Relaxed surfaces of PbCd7Sn16Mg8P32 (P-4)

Miller indices refer to the conventional cell with roughly a = 11.8 Å, c = 11.4 Å. A slab's termination, or an adsorbate's site, needn't be the most stable one. Unless it was free, the lattice is the bulk crystal's, which may come from another functional.

A (110) slab (14 Cd, 16 Mg, 64 P, 2 Pb and 32 Sn atoms), relaxed in r2SCAN with the first 64 atoms held:
128
Lattice="11.5452 0 0 0 16.8283 0 0 0 29.2193" pbc="T T F"
Sn 0.013 0.003 11.377
P 10.089 2.058 11.42
P 4.338 2.16 11.446
Sn 5.798 4.207 11.446
Cd 11.536 4.207 11.446
P 4.338 6.254 11.447
Cd 5.761 8.415 11.441
P 10.097 10.481 11.44
Cd 0.009 12.621 11.446
Sn 5.747 12.621 11.446
P 4.308 14.688 11.431
Cd 5.761 -0.001 11.452
P 10.089 6.356 11.473
Sn 0.013 8.411 11.516
P 4.308 10.555 11.462
P 10.097 14.762 11.452
P 1.592 0.01 13.322
Sn 2.912 2.135 13.516
Mg 8.631 2.106 13.514
P 7.237 4.223 13.513
Mg 8.647 10.514 13.544
P 7.207 12.621 13.494
Mg 2.914 14.689 13.547
Sn 8.633 14.691 13.519
P 1.448 4.201 13.587
Mg 2.898 6.305 13.554
Sn 8.654 6.315 13.556
P 1.475 8.423 13.562
P 7.221 8.397 13.582
Sn 2.892 10.512 13.554
P 1.456 12.594 13.595
P 7.234 16.799 13.589
P 4.312 2.065 15.624
P 10.07 6.323 15.645
P 4.324 10.486 15.637
P 9.953 14.497 15.643
Pb 0 0 15.654
Sn 5.773 0 15.654
P 9.953 2.332 15.664
Cd 5.784 4.201 15.652
Sn 11.532 4.276 15.657
P 4.324 6.343 15.67
Cd 0 8.414 15.654
Sn 5.773 8.414 15.654
P 10.07 10.506 15.662
Cd 5.784 12.627 15.655
Sn 11.532 12.552 15.651
P 4.312 14.764 15.683
P 7.234 0.029 17.718
P 1.456 4.234 17.712
P 1.475 8.406 17.745
P 7.221 8.431 17.725
P 1.448 12.627 17.72
Mg 2.914 2.14 17.76
Sn 8.633 2.137 17.789
P 7.207 4.208 17.813
Sn 2.892 6.317 17.753
Mg 8.647 6.315 17.763
Mg 2.898 10.524 17.753
Sn 8.654 10.513 17.751
P 7.237 12.605 17.794
Sn 2.912 14.693 17.791
Mg 8.631 14.722 17.793
P 1.592 16.818 17.985
Pb 0.316 8.405 6.946
P 4.179 2.036 6.971
P 10.039 6.319 7.03
P 4.129 10.445 7
P 9.888 14.646 6.962
P 9.945 2.19 7.17
P 4.166 6.368 7.207
P 10.014 10.547 7.206
P 4.208 14.775 7.183
Cd 11.113 16.748 7.632
Sn 5.379 0.098 7.727
Cd 5.389 4.125 7.709
Sn 11.158 4.319 7.724
Sn 5.352 8.514 7.736
Cd 5.383 12.525 7.709
Sn 11.126 12.73 7.71
Mg 2.962 2.064 9.242
Sn 8.65 2.114 9.327
P 1.518 4.167 9.324
Mg 8.783 6.325 9.253
P 7.276 8.379 9.311
Mg 2.931 10.47 9.283
Sn 8.684 10.48 9.337
P 1.501 12.6 9.296
Sn 2.877 14.725 9.322
Mg 8.709 14.679 9.256
P 1.469 16.823 9.321
P 7.285 16.807 9.322
P 7.287 4.238 9.406
Sn 2.883 6.302 9.375
P 7.264 12.584 9.421
P 1.461 8.39 9.462
P 10.117 2.072 19.832
P 4.312 6.293 19.836
Sn 0.006 8.403 19.829
P 10.111 10.481 19.803
P 4.357 14.664 19.847
P 4.358 2.098 19.891
Sn 5.754 4.215 19.899
P 10.137 6.297 19.862
P 4.348 10.493 19.885
Sn 5.785 12.58 19.887
P 10.135 14.715 19.89
Cd 0.096 4.174 19.963
Cd 5.857 8.375 19.972
Cd 0.084 12.583 19.968
Sn 0.009 16.813 19.965
Cd 5.851 16.789 19.961
Sn 2.462 2.227 21.528
Sn 8.254 6.448 21.509
Sn 2.449 10.652 21.508
Sn 8.234 14.848 21.521
Mg 8.309 2.064 21.584
Mg 2.509 6.273 21.584
Mg 8.339 10.462 21.583
Mg 2.543 14.691 21.6
P 7.094 4.29 22.028
P 1.276 8.493 21.999
P 7.105 12.673 22.031
P 1.309 0.074 22.12
P 1.295 4.187 22.29
P 7.086 8.4 22.283
P 1.297 12.612 22.286
P 7.075 16.811 22.281

A (110) slab (14 Cd, 16 Mg, 64 P, 2 Pb and 32 Sn atoms), relaxed in r2SCAN with the first 64 atoms held:
128
Lattice="11.5452 0 0 0 16.8283 0 0 0 29.4421" pbc="T T F"
Pb 0 0 11.486
Sn 5.773 0 11.486
P 4.312 2.065 11.457
P 9.953 2.332 11.497
Cd 5.784 4.201 11.485
Sn 11.532 4.276 11.489
P 4.324 6.343 11.503
P 10.07 6.323 11.478
Cd 0 8.414 11.486
Sn 5.773 8.414 11.486
P 4.324 10.486 11.47
P 10.07 10.506 11.495
Cd 5.784 12.627 11.488
Sn 11.532 12.552 11.483
P 9.953 14.497 11.476
P 4.312 14.764 11.516
P 1.456 4.234 13.545
P 7.234 0.029 13.551
Mg 2.914 2.14 13.593
Sn 8.633 2.137 13.621
P 7.207 4.208 13.646
Sn 2.892 6.317 13.586
Mg 8.647 6.315 13.596
P 1.475 8.406 13.578
P 7.221 8.431 13.558
Mg 2.898 10.524 13.586
Sn 8.654 10.513 13.584
P 1.448 12.627 13.553
P 7.237 12.605 13.627
Sn 2.912 14.693 13.624
Mg 8.631 14.722 13.626
P 1.592 16.818 13.818
Sn 0.013 8.417 15.624
Cd 5.761 0.001 15.688
P 4.308 2.141 15.709
P 10.097 2.066 15.688
Cd 0.009 4.207 15.694
Sn 5.747 4.207 15.694
P 4.308 6.273 15.678
P 10.097 6.348 15.699
Cd 5.761 8.413 15.699
P 10.089 10.472 15.667
P 4.338 10.574 15.693
Sn 5.798 12.621 15.694
Cd 11.536 12.621 15.694
P 4.338 14.668 15.694
P 10.089 14.77 15.72
Sn 0.013 16.825 15.763
P 1.592 8.425 17.569
P 7.207 4.207 17.741
P 1.475 0.008 17.809
Sn 2.892 2.097 17.801
Mg 8.647 2.099 17.791
P 1.456 4.18 17.842
Mg 2.914 6.274 17.794
Sn 8.633 6.277 17.766
P 7.234 8.385 17.836
Sn 2.912 10.549 17.763
Mg 8.631 10.521 17.761
P 1.448 12.615 17.834
P 7.237 12.637 17.76
Mg 2.898 14.719 17.801
Sn 8.654 14.729 17.803
P 7.221 16.812 17.829
P 9.884 2.066 6.966
P 4.123 6.255 6.997
P 9.93 10.442 7.014
P 4.155 14.648 6.985
P 4.217 2.187 7.191
P 9.957 6.375 7.228
P 4.141 10.56 7.197
P 9.952 14.755 7.183
Sn 11.149 0.108 7.581
Cd 11.135 4.118 7.714
Sn 5.372 4.343 7.731
Cd 5.352 8.333 7.722
Cd 11.158 12.528 7.716
Sn 5.349 12.696 7.711
Cd 5.368 16.743 7.714
Sn 11.143 8.515 7.771
P 1.578 16.791 9.043
Mg 8.694 2.08 9.23
Sn 2.896 2.115 9.327
P 7.264 4.194 9.338
Mg 2.955 6.272 9.294
Mg 8.708 10.484 9.279
P 7.238 12.575 9.322
Mg 2.979 14.663 9.277
Sn 8.624 14.691 9.315
P 1.464 4.202 9.44
Sn 8.644 6.315 9.373
P 1.511 8.382 9.356
P 7.236 8.41 9.438
Sn 2.884 10.507 9.376
P 7.253 16.811 9.443
P 1.477 12.607 9.454
P 10.121 6.241 19.849
P 4.343 10.472 19.834
P 4.327 2.076 19.873
P 10.13 2.089 19.9
P 4.372 6.267 19.887
Sn 5.761 8.372 19.904
P 9.952 10.65 19.921
Sn 11.51 12.643 19.917
P 4.346 14.715 19.918
P 10.089 14.733 19.882
Sn 5.759 16.824 19.912
Sn 0.058 4.165 19.961
Cd 5.873 4.173 20.004
Cd 5.845 12.604 19.992
Cd 0.096 16.806 20.04
Pb 0.184 8.471 20.054
Sn 8.244 2.255 21.532
Mg 8.306 6.314 21.618
Sn 8.093 10.742 21.564
Mg 8.267 14.711 21.629
Sn 2.46 14.813 21.562
Mg 2.541 1.996 21.658
Mg 2.655 10.436 21.695
Sn 2.764 6.268 21.834
P 1.319 12.629 22.043
P 7.059 0.108 22.061
P 1.335 4.21 22.116
P 7.046 8.519 22.061
P 7.098 4.221 22.31
P 6.956 12.694 22.374
P 1.301 16.755 22.367
P 1.588 8.257 22.462

A (101) slab (14 Cd, 16 Mg, 64 P, 2 Pb and 32 Sn atoms), relaxed in r2SCAN with the first 64 atoms held:
128
Lattice="11.8994 0 0 0 16.5797 0 0 0 28.9815" pbc="T T F"
P 1.641 16.159 11.163
Sn 3.022 1.662 11.343
P 7.45 16.169 11.343
Sn 8.873 1.677 11.364
P 1.538 3.706 11.406
P 7.435 3.739 11.4
Sn 2.982 5.784 11.39
Sn 8.917 5.782 11.392
P 1.472 7.81 11.398
P 7.426 7.824 11.408
Cd 2.97 9.918 11.377
Cd 8.928 9.936 11.392
P 1.439 12.014 11.396
P 7.4 12.023 11.393
Mg 3.002 14.033 11.384
Mg 8.897 14.066 11.351
P 4.432 1.591 13.447
P 4.473 5.738 13.432
P 10.427 5.728 13.417
Sn 0 7.771 13.441
P 10.243 1.786 13.459
Mg 0.024 3.683 13.46
Mg 5.943 3.651 13.468
Sn 5.95 7.789 13.459
P 10.451 9.826 13.481
P 4.497 9.857 13.47
Sn 5.951 11.925 13.46
Sn 11.898 11.883 13.473
P 10.258 13.782 13.47
P 4.449 13.961 13.485
Pb 0 16.079 13.459
Cd 5.95 16.073 13.453
Sn 8.879 1.528 15.548
Cd 8.929 5.644 15.524
Cd 2.972 5.658 15.542
P 1.448 7.749 15.496
P 7.403 7.738 15.527
Mg 2.974 9.796 15.517
Mg 8.926 9.786 15.527
P 7.423 11.847 15.51
P 1.509 11.89 15.506
P 7.468 16.004 15.549
Sn 3.021 1.526 15.55
P 1.481 3.534 15.551
P 7.397 3.559 15.564
Sn 3.026 13.919 15.573
Sn 8.878 13.898 15.557
P 1.656 16.009 15.744
P 4.503 1.481 17.581
P 10.419 1.469 17.556
Sn 0 3.519 17.602
Sn 5.95 3.537 17.62
P 4.5 5.596 17.628
P 10.46 5.599 17.62
Sn 0.001 7.679 17.552
Sn 5.948 7.665 17.593
P 4.477 9.716 17.578
P 10.39 9.711 17.62
Cd 0 11.815 17.609
Cd 5.95 11.809 17.602
P 4.465 13.893 17.635
P 10.361 13.899 17.602
Mg 5.957 15.963 17.61
Mg 11.876 15.953 17.641
P 1.349 3.87 6.932
P 7.323 3.867 6.897
P 1.217 16.288 6.954
P 7.182 16.268 7.029
P 1.443 7.946 7.101
P 7.411 7.936 7.109
P 1.376 12.027 7.189
P 7.333 12.005 7.178
Mg 2.572 1.729 7.571
Mg 8.52 1.73 7.578
Sn 2.553 5.782 7.708
Sn 8.526 5.77 7.696
Cd 2.596 14.302 7.66
Cd 8.549 14.262 7.661
Sn 2.62 9.99 7.836
Sn 8.588 9.981 7.831
Sn 0.066 16.248 9.132
Cd 0.077 3.734 9.229
Cd 6.044 3.76 9.185
Sn 6.02 16.232 9.202
P 4.493 1.695 9.27
P 10.4 1.68 9.314
P 4.445 5.844 9.33
P 10.396 5.832 9.345
Mg 0.013 7.861 9.278
Mg 5.973 7.864 9.28
P 4.57 9.979 9.325
P 10.524 9.985 9.344
Sn 5.951 12.118 9.298
Sn 11.895 12.127 9.304
P 4.514 14.164 9.347
P 10.47 14.18 9.349
P 1.501 7.644 19.589
P 7.456 7.616 19.639
P 7.493 15.882 19.647
Cd 2.994 1.421 19.712
Cd 8.939 1.432 19.712
P 1.485 3.497 19.659
P 7.459 3.535 19.668
Mg 3.015 5.588 19.75
Sn 3.054 9.664 19.717
P 1.526 11.723 19.688
P 7.494 11.692 19.692
Sn 2.965 13.766 19.686
Sn 8.906 13.754 19.687
P 1.54 15.883 19.652
Mg 9.031 5.621 19.77
Sn 9.019 9.623 19.775
Sn 5.591 15.89 21.207
Sn 5.54 3.518 21.266
Sn 11.493 3.508 21.296
Cd 5.492 7.579 21.323
Mg 5.576 11.645 21.334
Sn 11.574 15.887 21.261
Mg 11.524 11.661 21.355
P 4.331 13.857 21.813
P 10.269 13.858 21.812
P 10.375 1.362 21.95
P 10.211 9.624 21.924
P 4.182 9.663 21.907
P 4.443 1.365 21.952
P 4.282 5.413 21.996
P 10.321 5.468 21.979
Pb 0.189 7.646 22.069

A (112) slab (21 Cd, 24 Mg, 96 P, 3 Pb and 48 Sn atoms), relaxed in r2SCAN with the first 64 atoms held:
192
Lattice="16.8283 0 0 0 20.4079 0 0 0 27.5602" pbc="T T F"
Sn 0.003 3.012 12.049
Cd 4.207 3.057 11.991
Sn 8.411 3.127 11.97
Cd 12.621 3.067 12.006
P 4.201 5.646 11.982
P 8.423 5.641 12.018
P 12.594 5.658 11.983
Cd 0.001 13.255 11.992
Sn 4.207 13.252 11.978
Cd 8.413 13.264 11.986
Sn 12.621 13.281 12.019
P 4.207 15.766 12.023
P 12.637 15.799 12.038
P 16.812 15.846 11.985
P 8.385 15.859 11.991
P 0.01 5.509 12.25
P 6.083 19.092 13.072
P 10.746 19.109 13.06
Sn 2.135 6.417 13.229
Mg 6.305 6.44 13.196
Sn 10.512 6.436 13.191
Mg 14.689 6.443 13.213
P 2.065 8.946 13.19
P 6.343 8.992 13.175
P 10.486 8.964 13.194
P 14.764 8.995 13.157
Mg 2.099 16.622 13.182
Sn 6.277 16.593 13.185
Mg 10.521 16.588 13.186
Sn 14.729 16.636 13.181
P 2.092 19.174 13.158
P 14.737 19.16 13.167
P 4.208 12.389 14.339
P 4.213 2.116 14.403
P 12.648 2.114 14.415
P 16.82 2.152 14.412
P 8.404 2.416 14.372
Sn 0 9.797 14.379
Cd 4.201 9.803 14.389
Sn 8.414 9.797 14.379
Cd 12.627 9.805 14.387
P 0.029 12.326 14.415
P 8.431 12.325 14.401
P 12.605 12.391 14.376
Cd 0 20.001 14.379
Sn 4.138 19.991 14.37
Pb 8.414 20.001 14.379
Sn 12.691 19.996 14.366
P 10.555 5.512 15.542
Sn 2.137 13.176 15.53
Mg 14.722 13.178 15.525
P 14.77 15.73 15.543
Mg 2.109 2.964 15.581
Sn 6.279 3.003 15.571
Mg 10.554 2.979 15.59
Sn 14.731 2.96 15.575
P 2.16 5.516 15.576
P 6.254 5.517 15.576
P 14.688 5.486 15.56
Mg 6.315 13.163 15.556
Sn 10.513 13.156 15.568
P 2.066 15.708 15.568
P 6.348 15.718 15.561
P 10.472 15.686 15.573
P 8.331 2.641 6.934
P 16.755 2.6 6.93
P 4.004 12.731 6.872
P 12.382 12.736 6.903
P 4.255 2.591 7.214
P 12.67 2.564 7.213
P 16.793 12.517 7.256
Sn 9.293 10.033 7.397
Sn 15.869 10.274 7.442
Sn 11.729 0.329 7.484
Sn 3.425 0.383 7.694
Cd 8.68 0.406 7.819
Cd 12.713 10.509 7.827
Cd 0.244 0.388 7.851
Cd 4.162 10.602 7.961
P 8.32 12.248 7.981
P 10.628 5.965 8.088
P 2.131 5.904 8.231
Mg 14.522 13.348 8.234
Mg 6.028 13.479 8.23
P 2.002 15.917 8.215
Mg 1.959 3.354 8.304
Mg 10.397 3.419 8.261
P 14.701 5.72 8.326
P 6.277 5.766 8.31
P 10.369 15.934 8.254
Sn 6.423 3.245 8.414
Sn 14.816 3.151 8.416
Sn 2.088 13.39 8.37
P 6.249 15.98 8.396
Sn 10.563 13.439 8.486
P 14.619 15.805 8.823
Cd 8.546 6.36 9.475
Sn 12.561 6.398 9.548
Sn 8.331 16.6 9.543
Cd 4.08 16.707 9.509
Cd 12.391 16.846 9.535
Sn 4.201 6.401 9.556
Pb 0.022 6.481 9.639
P 8.409 9.036 9.563
P -0.001 9.181 9.641
Sn 0.024 16.608 9.55
P 12.59 19.434 9.564
P 8.423 19.187 9.714
P 16.82 19.176 9.719
P 4.142 19.346 9.674
P 4.264 8.963 9.779
P 12.657 8.959 9.765
P 6.301 12.456 10.708
Mg 6.316 20.176 10.722
P 2.044 2.265 10.767
P 6.352 2.289 10.806
P 10.465 2.305 10.754
P 14.768 2.27 10.827
Mg 2.142 9.927 10.85
Sn 6.381 9.915 10.812
Mg 10.52 9.879 10.834
P 10.572 12.447 10.848
P 2.137 12.467 10.778
P 14.674 12.476 10.754
Mg 14.698 20.135 10.794
Sn 10.519 20.174 10.766
Sn 14.721 9.937 10.86
Sn 2.06 20.133 10.857
Cd 8.407 6.285 16.733
Cd 16.817 6.275 16.738
Sn 4.205 6.433 16.748
Sn 12.624 6.414 16.715
P 0.054 8.86 16.659
P 8.473 8.873 16.668
Cd 12.617 16.457 16.746
Sn 0.001 16.59 16.722
Sn 8.416 16.568 16.733
P 4.254 19.068 16.655
P 12.681 19.056 16.653
Cd 4.191 16.472 16.756
P 4.275 8.948 16.906
P 12.682 8.94 16.899
P 0.062 19.116 16.9
P 8.485 19.111 17.003
P 1.952 2.013 17.943
P 10.368 2.022 17.94
P 6.372 2.125 17.944
Sn 14.915 9.721 17.945
Mg 2.034 9.788 17.942
P 6.167 12.217 17.925
P 2.127 12.329 17.919
P 14.694 12.251 17.902
P 14.783 2.109 17.961
Sn 6.507 9.708 17.975
Mg 10.445 9.774 17.971
P 10.604 12.308 17.951
Sn 2.278 19.911 17.964
Sn 10.768 19.939 18.001
Mg 6.18 20.01 17.991
Mg 14.664 19.981 17.956
Cd 4.116 3.061 18.644
Cd 12.547 3.068 18.644
Cd 8.347 13.23 18.64
P 8.3 5.131 19.123
P 16.706 5.142 19.137
P 4.075 15.302 19.14
P 12.516 15.309 19.14
P 4.088 5.613 19.202
P 12.509 5.618 19.184
P 16.702 15.749 19.154
P 8.295 15.803 19.191
Sn 4.164 12.707 19.544
Sn 12.668 12.717 19.529
Sn 8.386 2.556 19.583
Sn 16.804 2.555 19.589
Pb 16.8 12.896 19.551
Sn 5.952 16.781 19.645
Sn 14.408 16.772 19.637
Sn 1.761 6.611 19.659
Sn 10.182 6.599 19.656
Mg 6.396 6.6 19.816
Mg 14.807 6.63 19.804
Mg 2.157 16.775 19.792
Mg 10.614 16.784 19.803
P 1.044 8.915 20.245
P 13.689 19.07 20.242
P 7.267 8.9 20.308
P 9.454 8.889 20.263
P 15.684 8.937 20.291
P 3.04 19.075 20.284
P 5.225 19.076 20.258
P 11.505 19.082 20.313

A (112) slab (21 Cd, 24 Mg, 96 P, 3 Pb and 48 Sn atoms), relaxed in r2SCAN with the first 64 atoms held:
192
Lattice="16.8283 0 0 0 20.4079 0 0 0 27.5602" pbc="T T F"
Sn 0.003 3.012 12.049
Cd 4.207 3.057 11.991
Sn 8.411 3.127 11.97
Cd 12.621 3.067 12.006
P 4.201 5.646 11.982
P 8.423 5.641 12.018
P 12.594 5.658 11.983
Cd 0.001 13.255 11.992
Sn 4.207 13.252 11.978
Cd 8.413 13.264 11.986
Sn 12.621 13.281 12.019
P 4.207 15.766 12.023
P 12.637 15.799 12.038
P 16.812 15.846 11.985
P 8.385 15.859 11.991
P 0.01 5.509 12.25
P 6.083 19.092 13.072
P 10.746 19.109 13.06
Sn 2.135 6.417 13.229
Mg 6.305 6.44 13.196
Sn 10.512 6.436 13.191
Mg 14.689 6.443 13.213
P 2.065 8.946 13.19
P 6.343 8.992 13.175
P 10.486 8.964 13.194
P 14.764 8.995 13.157
Mg 2.099 16.622 13.182
Sn 6.277 16.593 13.185
Mg 10.521 16.588 13.186
Sn 14.729 16.636 13.181
P 2.092 19.174 13.158
P 14.737 19.16 13.167
P 4.208 12.389 14.339
P 4.213 2.116 14.403
P 12.648 2.114 14.415
P 16.82 2.152 14.412
P 8.404 2.416 14.372
Sn 0 9.797 14.379
Cd 4.201 9.803 14.389
Sn 8.414 9.797 14.379
Cd 12.627 9.805 14.387
P 0.029 12.326 14.415
P 8.431 12.325 14.401
P 12.605 12.391 14.376
Cd 0 20.001 14.379
Sn 4.138 19.991 14.37
Pb 8.414 20.001 14.379
Sn 12.691 19.996 14.366
P 10.555 5.512 15.542
Sn 2.137 13.176 15.53
Mg 14.722 13.178 15.525
P 14.77 15.73 15.543
Mg 2.109 2.964 15.581
Sn 6.279 3.003 15.571
Mg 10.554 2.979 15.59
Sn 14.731 2.96 15.575
P 2.16 5.516 15.576
P 6.254 5.517 15.576
P 14.688 5.486 15.56
Mg 6.315 13.163 15.556
Sn 10.513 13.156 15.568
P 2.066 15.708 15.568
P 6.348 15.718 15.561
P 10.472 15.686 15.573
P 8.333 2.629 6.942
P 16.758 2.601 6.938
P 4.021 12.745 6.884
P 12.408 12.748 6.9
P 4.254 2.564 7.207
P 12.677 2.567 7.197
P 16.803 12.522 7.255
Sn 15.874 10.284 7.443
Sn 11.75 0.335 7.507
Sn 9.303 10.065 7.456
Sn 3.398 0.357 7.67
Cd 0.256 0.378 7.844
Cd 8.673 0.393 7.824
Cd 12.695 10.522 7.833
P 8.343 12.306 7.947
Cd 4.174 10.61 7.963
P 10.627 5.946 8.104
P 2.136 5.904 8.227
Mg 14.539 13.377 8.231
Mg 6.043 13.498 8.243
P 2.009 15.922 8.229
Mg 1.976 3.352 8.303
Mg 10.408 3.414 8.265
P 14.701 5.721 8.327
P 6.276 5.754 8.305
P 10.394 15.959 8.26
Sn 6.408 3.233 8.412
Sn 14.819 3.152 8.42
Sn 2.096 13.397 8.373
P 6.256 16.001 8.391
Sn 10.582 13.463 8.468
P 14.643 15.863 8.672
Cd 8.531 6.37 9.474
Sn 0.009 16.6 9.547
Sn 8.345 16.598 9.541
Cd 4.086 16.721 9.516
Cd 12.44 16.825 9.544
Sn 4.206 6.4 9.554
Sn 12.561 6.402 9.55
Pb 0.027 6.478 9.637
P 8.413 9.026 9.594
P 16.826 9.179 9.64
P 12.589 19.43 9.576
P 8.424 19.184 9.72
P 16.823 19.172 9.719
P 4.142 19.353 9.666
P 4.267 8.964 9.776
P 12.659 8.963 9.766
P 6.297 12.46 10.712
Mg 6.31 20.173 10.72
P 2.043 2.265 10.766
P 6.352 2.285 10.808
P 10.465 2.302 10.755
P 14.766 2.269 10.827
Mg 2.144 9.924 10.847
Sn 6.381 9.92 10.816
Mg 10.524 9.891 10.839
P 2.139 12.464 10.778
P 10.572 12.459 10.834
P 14.675 12.479 10.75
Mg 14.708 20.135 10.794
Sn 10.515 20.173 10.771
Sn 14.723 9.943 10.86
Sn 2.06 20.131 10.855
Cd 8.407 6.286 16.732
Cd 16.817 6.275 16.739
Sn 4.205 6.433 16.748
Sn 12.624 6.415 16.715
P 0.054 8.86 16.659
P 8.472 8.873 16.668
Cd 12.617 16.456 16.745
Sn 0 16.588 16.723
Sn 8.416 16.567 16.732
P 4.254 19.068 16.655
P 12.68 19.055 16.653
Cd 4.19 16.472 16.756
P 4.275 8.949 16.907
P 12.682 8.94 16.899
P 0.062 19.115 16.9
P 8.482 19.111 17.003
P 1.953 2.013 17.942
P 10.367 2.021 17.94
P 6.372 2.125 17.944
Sn 14.915 9.722 17.945
Mg 2.032 9.788 17.943
P 6.168 12.217 17.925
P 2.127 12.329 17.919
P 14.695 12.251 17.902
P 14.782 2.107 17.96
Sn 6.507 9.708 17.975
Mg 10.444 9.773 17.973
P 10.603 12.307 17.952
Sn 2.278 19.91 17.964
Sn 10.766 19.939 17.998
Mg 6.178 20.011 17.992
Mg 14.663 19.979 17.955
Cd 4.116 3.061 18.644
Cd 12.546 3.068 18.644
Cd 8.347 13.23 18.642
P 8.299 5.128 19.121
P 16.706 5.145 19.138
P 4.075 15.304 19.141
P 12.516 15.309 19.139
P 4.089 5.614 19.202
P 12.508 5.617 19.183
P 16.703 15.75 19.157
P 8.294 15.803 19.191
Sn 4.164 12.709 19.542
Sn 12.667 12.718 19.527
Sn 8.386 2.553 19.585
Sn 16.804 2.558 19.583
Pb 16.8 12.895 19.553
Sn 5.952 16.784 19.645
Sn 14.409 16.772 19.637
Sn 1.762 6.613 19.661
Sn 10.18 6.597 19.656
Mg 6.397 6.6 19.814
Mg 14.806 6.631 19.805
Mg 2.157 16.776 19.794
Mg 10.613 16.785 19.802
P 1.043 8.916 20.245
P 13.688 19.07 20.241
P 7.267 8.9 20.308
P 9.454 8.886 20.264
P 15.683 8.938 20.291
P 3.04 19.076 20.285
P 5.225 19.078 20.259
P 11.504 19.082 20.311
